Relaxed surfaces of Ca6PtAg5 (Cmmm)

Miller indices refer to the conventional cell with roughly a = 5.3 Å, b = 15.8 Å, c = 7.5 Å. A slab's termination, or an adsorbate's site, needn't be the most stable one. Unless it was free, the lattice is the bulk crystal's, which may come from another functional.

A (010) slab (10 Ag, 12 Ca and 2 Pt atoms), relaxed in r2SCAN:
24
Lattice="5.1452 0 0 0 7.2919 0 0 0 28.1502" pbc="T T F"
Ca 2.573 1.769 7.655
Ca 2.573 5.523 7.655
Ag 0 0 7.8
Ag 0 3.646 7.953
Pt 2.573 0 10.032
Ag 2.573 3.646 10.036
Ca 0 1.72 10.277
Ca 0 5.572 10.277
Ca 2.573 1.783 12.619
Ca 2.573 5.509 12.619
Ag 0 3.646 12.931
Ag 0 0 13.016
Ag 2.573 0 15.134
Ag 2.573 3.646 15.219
Ca 0 1.783 15.531
Ca 0 5.509 15.531
Ca 2.573 1.72 17.873
Ca 2.573 5.572 17.873
Pt 0 0 18.118
Ag 0 3.646 18.114
Ag 2.573 3.646 20.197
Ag 2.573 0 20.351
Ca 0 1.769 20.495
Ca 0 5.523 20.495

A (132) slab (20 Ag, 24 Ca and 4 Pt atoms), relaxed in r2SCAN with the first 24 atoms held:
48
Lattice="10.9246 0 0 3.6547 10.306 0 0 0 22.9124" pbc="T T F"
Ca 3.569 3.848 10.086
Ca 10.925 3.938 10.1
Ag 5.379 6.385 10.107
Ca 10.858 8.941 10.146
Ag 1.817 1.293 10.168
Ag 5.484 1.311 10.186
Ag 9.076 1.275 10.15
Ca 7.356 3.951 10.19
Pt 9.107 6.446 10.168
Ag 12.835 6.507 10.229
Ca 3.721 9.044 10.249
Ca 7.29 8.954 10.236
Ca 3.569 1.208 12.723
Ag 5.441 3.849 12.727
Ag 9.107 3.866 12.744
Ca 10.858 6.421 12.663
Ca 7.29 6.511 12.676
Pt 5.472 9.019 12.744
Ag 12.669 8.958 12.684
Ca 10.925 1.222 12.813
Ca 7.356 1.311 12.826
Ag 1.849 3.884 12.762
Ca 3.721 6.524 12.766
Ag 9.2 9.08 12.805
Ca 7.309 1.138 7.513
Ca 3.585 1.483 7.518
Ca 10.965 1.536 7.504
Ca 3.588 6.172 7.461
Ag 8.84 3.837 7.634
Ag 5.746 3.84 7.72
Ca 10.911 6.329 7.669
Ca 7.329 6.547 7.687
Ag 5.323 9.057 7.744
Ag 8.995 9.113 7.732
Ag 12.995 8.981 7.786
Pt 1.784 3.876 7.904
Pt 9.141 1.283 15.008
Ag 12.509 6.485 15.126
Ag 5.178 1.319 15.192
Ag 5.584 6.352 15.18
Ag 9.257 6.408 15.169
Ca 7.251 8.918 15.226
Ca 3.668 9.137 15.243
Ag 2.084 1.322 15.279
Ca 10.884 3.623 15.409
Ca 7.34 3.676 15.395
Ca 3.616 4.021 15.4
Ca 10.991 9.293 15.452

A (111) slab (30 Ag, 36 Ca and 6 Pt atoms), relaxed in r2SCAN:
72
Lattice="8.9244 0 0 2.9664 16.0249 0 0 0 27.1903" pbc="T T F"
Ca 8.762 1.086 7.841
Ca 10.227 9.009 7.848
Ag 5.087 15.079 8.066
Ca 8.086 15.013 8.187
Ag 7.758 4.242 8.427
Ag 9.084 12.031 8.375
Ca 6.154 7.017 8.464
Ca 1.718 4.941 8.932
Ca 2.959 13.036 8.889
Ag 2.862 1.622 9.058
Ag 4.264 9.856 9.078
Pt 8.899 7.388 9.721
Ca 5.948 2.23 9.808
Pt 10.364 15.53 9.82
Ca 7.405 10.102 9.888
Ag 5.994 13.194 10.098
Ag 9.132 2.72 10.496
Ag 4.508 5.06 10.493
Ag 10.597 10.694 10.514
Ca 2.896 7.781 10.723
Ca 4.264 15.806 10.833
Ca 7.536 5.332 11.248
Ca 8.935 13.279 11.184
Ag 7.41 15.949 11.192
Ag 5.897 7.961 11.455
Ca 2.983 2.657 12.001
Ag 1.548 5.377 12.037
Ca 4.466 10.791 11.979
Ag 2.86 13.427 12.093
Ca 8.995 8.318 12.55
Ca 7.37 0.313 12.622
Ag 5.906 3.179 12.852
Ag 7.436 11.153 12.94
Ca 5.881 13.949 13.284
Ca 4.389 5.933 13.4
Pt 3.02 8.587 13.527
Pt 1.43 0.529 13.663
Ca 8.985 3.182 13.79
Ca 10.459 11.191 13.906
Ag 7.468 5.936 14.339
Ag 8.904 13.987 14.25
Ca 4.379 0.797 14.641
Ca 6.004 8.802 14.568
Ag 4.556 11.713 15.097
Ag 2.901 3.738 15.154
Ca 1.466 6.459 15.189
Ca 2.95 14.349 15.212
Ag 7.477 1.155 15.735
Ca 5.838 3.783 15.942
Ag 8.93 9.192 15.998
Ca 7.405 11.862 16.006
Ca 3.152 9.334 16.357
Ca 1.553 1.334 16.467
Ag 8.866 4.055 16.697
Ag 4.242 6.395 16.694
Ag 5.744 14.446 16.677
Ag 10.346 11.947 17.092
Ca 8.936 15.038 17.303
Ca 7.426 6.885 17.382
Pt 5.977 9.611 17.37
Pt 4.475 1.727 17.469
Ag 1.588 7.493 18.132
Ag 3.152 15.284 18.113
Ca 2.731 4.175 18.259
Ca 4.457 12.104 18.302
Ca 7.22 2.098 18.726
Ag 5.616 4.873 18.763
Ag 7.256 13.109 18.816
Ca 8.254 10.128 19.003
Ag 2.329 10.061 19.124
Ca 3.147 0.106 19.342
Ca 4.612 8.029 19.349
